Relaxed structures: BiPb on amorphous SiO2

The learned potential PET-MAD made the oxide and the electrode by melting and quenching. DFT then relaxed the atoms toward forces of 0.1 eV/Å.

A periodic stack of oxide and electrode (Bi19O68Pb18Si34), relaxed in r2SCAN:
139
Lattice="10.5 0 0 0 10.5 0 0 0 27.1326" pbc="T T T"
O 6.253 7.369 0.171
O 4.688 5.217 0.403
Si 2.892 8.343 0.532
Si 4.556 3.661 0.818
O 6.074 3.104 0.945
O 8.735 3.84 0.948
Si 10.122 4.703 1.036
Si 5.248 6.553 1.128
O 6.632 9.814 1.214
O 0.944 3.817 1.35
O 3.989 7.53 1.4
O 2.213 9.425 1.508
Si 7.505 3.094 1.721
O 7.929 1.551 1.91
O 1.825 1.486 2.025
O 3.575 3.543 2.111
O 9.914 5.768 2.238
Si 2.021 3.065 2.294
Si 7.427 0.092 2.384
O 6.086 6.118 2.445
Si 1.981 0.011 2.663
O 8.699 9.676 2.743
O 7.204 3.808 3.152
O 0.678 10.072 3.488
O 3.197 0.105 3.732
O 6.473 0.287 3.672
Si 6.757 5.282 3.665
O 1.723 3.423 3.839
Si 9.692 6.202 3.777
O 10.043 7.754 3.934
Si 9.812 9.328 3.854
O 8.13 5.978 4.194
O 4.288 7.471 4.381
O 0.267 5.435 4.719
O 5.602 5.166 4.816
O 9.977 1.85 4.885
Si 1.522 4.477 5.044
Si 6.197 0.294 5.264
Si 3.316 0.356 5.327
O 2.928 5.256 5.307
Si 4.328 6.069 5.269
O 9.296 9.829 5.309
O 4.781 1.058 5.565
O 5.974 9.234 5.731
Si 4.602 8.354 5.753
Si 9.084 0.837 5.864
O 2.036 1.157 5.892
O 7.473 1.012 6.007
Si 0.651 1.989 6.073
O 3.397 9.397 6.058
O 1.098 3.529 6.311
O 4.617 6.965 6.653
O 10.099 1.222 7.131
Pb 8.873 8.101 8.312
Bi 8.353 4.768 8.377
Pb 0.873 6 8.563
Pb 1.709 9.32 8.879
Pb 8.571 1.879 10.136
Pb 4.31 0.397 10.241
Pb 2.74 4.09 10.304
Pb 4.003 7.687 10.405
Bi 1.215 1.438 10.597
Bi 5.813 3.143 10.553
Pb 7.303 9.425 10.558
Pb 7.034 6.211 10.822
Bi 0.023 7.966 10.999
Pb 9.906 4.641 11.124
Bi 2.968 5.967 12.853
Bi 3.508 9.653 13.189
Pb 2.51 2.313 13.313
Bi 5.817 1.798 13.528
Bi 8.379 9.758 13.525
Bi 8.876 2.453 13.94
Pb 5.488 4.858 14.146
Bi 8.466 5.906 14.206
Bi 5.892 8.187 14.411
Pb 0.64 8.681 14.361
Pb 0.81 4.813 14.563
Bi 2.979 0.376 16.918
Bi 6.153 1.333 16.944
Bi 9.227 2.397 17.087
Bi 3.977 7.678 17.062
Bi 1.923 3.553 17.194
Pb 5.135 4.463 17.224
Pb 7.384 8.79 17.186
Bi 8.195 5.587 17.306
Pb 0.741 6.778 17.255
Bi 10.453 9.948 17.3
Bi 4.943 9.92 19.083
Pb 3.064 5.551 19.3
O 9.908 7.607 20.029
O 0.288 2.207 20.651
O 10.273 4.975 20.85
O 1.028 9.971 20.985
Si 9.774 6.465 21.246
Si 10.464 8.713 21.15
Si 10.167 3.478 21.494
Si 0.919 1.011 21.6
O 8.619 3.144 21.73
O 9.098 9.385 21.715
O 8.29 6.346 21.911
O 2.255 1.751 22.211
O 0.27 7.428 22.189
O 6.063 2.997 22.382
O 3.136 7.07 22.539
O 7.705 0.795 22.646
O 5.936 7.493 22.631
Si 7.559 2.384 22.665
O 10.377 0.839 22.85
O 0.488 3.547 22.907
O 2.904 4.447 22.935
Si 9.035 10.434 22.932
Si 7.237 6.629 23.114
Si 2.023 3.083 23.168
Si 4.484 7.589 23.352
O 6.584 5.287 23.707
Si 2.875 5.89 23.697
Si 6.187 3.756 23.856
O 4.292 9.085 23.911
O 7.569 2.933 24.227
O 7.99 7.357 24.337
O 9.03 9.754 24.374
O 4.233 6.411 24.502
O 2.388 2.621 24.672
O 4.919 3.457 24.772
O 1.65 5.906 24.755
O 4.297 0.875 25.131
Si 8.952 8.354 25.162
Si 3.84 2.392 25.346
Si 4.528 9.802 25.338
O 10.408 7.718 25.353
O 6.049 9.547 25.811
Si 0.84 6.58 26.001
O 3.537 9.174 26.44
O 8.362 8.683 26.631
O 10.426 5.479 26.775
O 3.74 2.75 26.902
O 1.827 7.28 27.075
Si 6.818 8.859 27.054

A periodic stack of oxide and electrode (Bi19O68Pb18Si34), relaxed in r2SCAN:
139
Lattice="10.5 0 0 0 10.5 0 0 0 28.0629" pbc="T T T"
O 4.719 1.904 0.196
O 7.661 8.737 0.819
Si 9.067 7.931 0.928
Si 6.177 9.266 1.123
O 2.644 0.654 1.173
O 10.027 9.053 1.542
Si 5.279 1.711 1.696
O 6.043 0.287 1.77
O 9.318 6.601 1.855
O 5.676 8.13 2.135
O 5.907 3.134 2.268
O 0.484 0.717 2.373
O 3.624 4.757 2.54
O 1.446 6.41 2.464
Si 2.071 1.058 2.677
O 3.968 1.985 2.754
Si 10.005 10.049 2.795
Si 10.408 6.017 2.929
Si 4.524 3.537 3.115
O 10.368 4.401 3.093
O 8.546 0.151 3.277
Si 2.809 5.999 3.259
O 1.647 2.493 3.407
O 3.851 7.192 3.552
Si 5.373 7.731 3.644
O 2.626 10.427 3.737
Si 0.298 3.158 4.058
O 0.078 9.263 4.089
O 9.419 2.344 4.348
O 6.353 6.639 4.389
O 10.027 6.598 4.388
O 5.599 9.078 4.526
Si 8.457 1.064 4.647
O 4.731 3.812 4.668
O 2.289 5.586 4.711
O 6.909 1.463 5.055
Si 2.907 10.403 5.338
O 4.035 1.098 5.493
O 0.851 3.579 5.541
Si 10.492 9.678 5.651
O 9.214 0.19 5.819
Si 1.732 4.851 6.016
Si 6.686 6.486 6.003
Si 9.892 6.75 5.989
O 1.409 10.422 6.036
Si 5.575 1.331 6.056
O 3.638 9.124 6.082
Si 5.278 9.083 6.132
Si 4.714 4.075 6.276
O 8.297 6.387 6.305
O 10.198 8.289 6.445
O 5.814 5.234 6.563
O 0.588 5.837 6.692
O 3.164 4.423 6.763
O 6.012 7.785 6.752
O 5.863 10.426 6.837
O 5.361 2.707 6.902
Bi 8.759 1.94 8.819
Pb 1.423 2.319 8.994
Bi 3.515 10.026 9.626
Bi 7.714 4.506 10.05
Pb 4.454 7.09 10.595
Bi 7.783 7.771 10.62
Bi 4.676 3.727 10.672
Bi 0.801 7.471 10.789
Bi 1.014 0.201 11.38
Bi 8.16 0.402 11.364
Bi 1.259 4.162 11.38
Bi 4.992 0.645 11.84
Pb 8.87 3.521 12.607
Bi 9.284 6.897 13.13
Bi 2.643 7.023 13.197
Bi 5.64 4.431 13.504
Pb 5.95 7.612 13.491
Pb 2.852 2.7 13.658
Bi 2.066 9.909 14.258
Pb 9.32 9.752 14.46
Pb 10.488 2.389 15.364
Bi 5.746 10.396 15.434
Pb 7.245 2.761 15.947
Bi 2.125 5.076 16.066
Pb 9.502 5.465 16.246
Pb 3.707 7.986 16.701
Pb 6.092 5.773 16.789
Pb 0.476 8.289 17.029
Bi 7.613 8.695 17.214
Pb 4.433 2.529 17.306
Pb 2.006 0.582 17.527
Pb 9.338 0.811 17.945
Pb 0.636 3.642 18.573
Pb 5.146 10.055 18.592
Bi 3.604 5.356 18.677
Bi 7.08 2.495 19.176
Pb 8.403 5.324 19.181
O 8.982 9.175 20.663
O 1.354 8.356 21.218
O 6.914 7.67 21.484
Si 10.42 9.062 21.529
O 0.316 0.123 21.707
O 4.154 8.171 21.734
O 2.579 6.148 21.931
Si 8.11 8.665 21.988
Si 2.587 7.758 22.1
O 5.154 5.75 22.158
Si 5.5 7.349 22.244
O 0.935 2.478 22.622
O 9.573 8.261 22.718
O 3.202 3.834 22.845
Si 3.708 5.36 22.808
Si 0.435 1.001 23.034
O 7.378 9.599 23.128
Si 1.771 3.509 23.551
O 2.349 8.068 23.688
O 5.762 7.733 23.801
O 0.902 4.849 23.895
O 9.599 0.938 24.013
O 1.348 0.24 24.188
O 3.742 5.965 24.324
Si 6.673 8.912 24.447
O 2.07 2.796 24.963
Si 2.92 7.219 24.969
Si 0.049 0.277 25.215
O 9.789 6.525 25.205
O 5.683 9.86 25.319
Si 0.554 5.516 25.354
O 7.798 8.259 25.412
O 10.155 9.309 25.74
O 1.751 6.507 25.837
Si 9.3 7.917 25.915
O 3.742 8.187 25.959
Si 1.194 2.771 26.325
O 0.238 1.433 26.351
O 0.416 4.22 26.375
Si 4.539 9.511 26.442
O 3.477 0.223 26.703
O 2.275 2.553 27.498
O 9.401 7.531 27.476
O 5.291 9.223 27.843
Si 3.241 1.314 27.891
